Relaxed surfaces of Cd3Zn2TeSe4 (Imm2)

Miller indices refer to the conventional cell with roughly a = 4.3 Å, b = 21.7 Å, c = 6.1 Å. A slab's termination, or an adsorbate's site, needn't be the most stable one. Unless it was free, the lattice is the bulk crystal's, which may come from another functional.

A (100) slab (15 Cd, 20 Se, 5 Te and 10 Zn atoms), relaxed in r2SCAN+rVV10:
50
Lattice="5.9294 0 0 0 21.4774 0 0 0 22.8108" pbc="T T F"
Te 4.639 10.739 6.639
Se 4.673 2.377 6.938
Se 4.673 19.1 6.938
Se 4.476 6.216 7.225
Se 4.476 15.261 7.225
Cd 5.566 0 7.47
Cd 5.759 8.422 7.647
Cd 5.759 13.056 7.647
Zn 5.776 4.3 7.811
Zn 5.776 17.177 7.811
Cd 3.187 10.739 9.04
Te 1.837 0 9.152
Cd 3.293 2.391 9.183
Cd 3.293 19.087 9.183
Zn 3.227 6.366 9.296
Se 1.866 8.429 9.267
Se 1.866 13.049 9.267
Zn 3.227 15.111 9.296
Se 1.632 4.451 9.404
Se 1.632 17.026 9.404
Cd 0.191 0 11.405
Se 4.772 2.308 11.405
Zn 0.208 4.346 11.405
Se 4.564 6.278 11.405
Cd 0.314 8.358 11.405
Te 4.744 10.739 11.405
Cd 0.314 13.119 11.405
Se 4.564 15.199 11.405
Zn 0.208 17.132 11.405
Se 4.772 19.17 11.405
Se 1.632 4.451 13.407
Se 1.632 17.026 13.407
Zn 3.227 6.366 13.515
Se 1.866 8.429 13.544
Se 1.866 13.049 13.544
Zn 3.227 15.111 13.515
Cd 3.293 2.391 13.628
Cd 3.293 19.087 13.628
Te 1.837 0 13.659
Cd 3.187 10.739 13.771
Zn 5.776 4.3 15
Zn 5.776 17.177 15
Cd 5.759 8.422 15.164
Cd 5.759 13.056 15.164
Cd 5.566 0 15.341
Se 4.476 6.216 15.585
Se 4.476 15.261 15.585
Se 4.673 2.377 15.873
Se 4.673 19.1 15.873
Te 4.639 10.739 16.172

A (152) slab (15 Cd, 20 Se, 5 Te and 10 Zn atoms), relaxed in r2SCAN+rVV10 with the first 10 atoms held:
50
Lattice="10.3071 0 0 3.4665 12.3318 0 0 0 23.2216" pbc="T T F"
Se 2.6 7.216 11.413
Cd 10.292 0.01 11.491
Cd 6.994 9.541 11.487
Se 6.029 5.109 11.616
Zn 10.417 7.257 11.578
Se 9.629 9.569 11.596
Zn 3.539 4.947 11.666
Te 6.212 12.214 11.718
Se 9.61 2.546 11.808
Cd 6.976 2.653 11.775
Te 9.979 2.615 6.963
Se 9.397 9.539 7.245
Se 6.372 12.028 7.171
Se 6.237 5.241 7.315
Se 2.466 7.494 7.393
Cd 7.368 2.976 7.707
Cd 0.431 0.098 7.77
Zn 7.149 9.917 7.947
Cd 3.744 5.33 8.002
Zn 10.477 7.576 8.055
Cd 3.534 1.104 9.305
Cd 10.398 10.768 9.325
Se 5.931 8.411 9.375
Zn 3.432 8.47 9.402
Se 13.042 10.829 9.444
Te 6.312 1.166 9.485
Cd 10.441 3.674 9.533
Zn 6.894 6.123 9.481
Se 9.39 6.141 9.626
Se 2.78 3.643 9.709
Se 9.502 6.054 13.522
Se 2.627 3.817 13.663
Zn 7.012 6.078 13.71
Cd 3.501 8.275 13.707
Se 6.148 8.371 13.696
Zn 10.435 3.79 13.784
Te 12.964 10.955 13.796
Se 6.165 1.247 13.884
Cd 10.182 10.922 13.876
Cd 3.532 1.337 14.033
Zn 7.286 2.889 15.209
Zn 3.863 5.193 15.192
Cd 0.289 0.545 15.429
Cd 10.646 7.489 15.376
Cd 6.96 10.147 15.407
Se 6.189 4.952 15.699
Se 9.575 2.87 15.864
Se 2.835 7.165 16.002
Se 2.703 0.138 16.219
Te 9.528 9.8 16.359

A (110) slab (18 Cd, 24 Se, 6 Te and 12 Zn atoms), relaxed in r2SCAN+rVV10 with the first 22 atoms held:
60
Lattice="11.3381 0 0 3.1009 11.4463 0 0 0 26.7895" pbc="T T F"
Te 12.032 4.115 11.326
Te 13.583 9.838 11.326
Cd 2.651 2.176 11.797
Cd 4.202 7.899 11.797
Se 5.033 3.236 12.194
Se 6.583 8.959 12.194
Zn 6.359 1.185 12.55
Zn 7.91 6.908 12.55
Se 8.633 1.988 12.94
Se 10.183 7.711 12.94
Cd 10.561 0.237 13.395
Cd 12.112 5.961 13.395
Se 1.772 0.775 13.85
Se 3.322 6.498 13.85
Zn 4.879 4.657 14.239
Zn 6.43 10.38 14.239
Se 5.509 0.035 14.596
Se 7.06 5.758 14.596
Cd 8.581 3.641 14.993
Cd 10.131 9.365 14.993
Te 11.249 4.327 15.463
Te 12.799 10.05 15.463
Te 2.93 9.474 6.563
Cd 4.888 8.314 7.931
Se 5.865 3.148 8.078
Se 7.418 8.813 8.134
Se 9.503 1.847 8.519
Se 10.996 7.644 8.556
Cd 3.931 1.758 8.662
Cd 13.896 11.004 8.746
Zn 7.272 1.409 9.022
Zn 8.749 7.093 9.097
Cd 12.807 6.144 9.571
Se 4.089 6.342 9.634
Se 2.228 0.405 9.8
Zn 5.632 4.513 10.134
Zn 7.113 10.146 10.109
Se 9.369 11.243 10.532
Se 7.885 5.426 10.594
Cd 9.451 3.218 10.73
Cd 10.949 9.066 10.775
Cd 1.773 2.336 16.003
Cd 3.264 7.969 16.068
Se 4.211 3.406 16.233
Se 5.756 9.098 16.222
Zn 5.628 1.429 16.661
Zn 7.218 7.053 16.675
Se 9.615 7.636 16.994
Cd 10.012 0.744 17.21
Se 7.875 2.249 17.165
Zn 5.68 11.015 17.672
Zn 4.324 5.263 17.783
Cd 11.64 5.485 18.046
Cd 8.753 9.641 18.118
Se 0.974 1.182 18.25
Se 2.581 6.77 18.262
Se 4.659 0.368 18.677
Se 6.354 6.076 18.69
Cd 8.265 4.347 18.864
Te 10.544 4.337 20.222
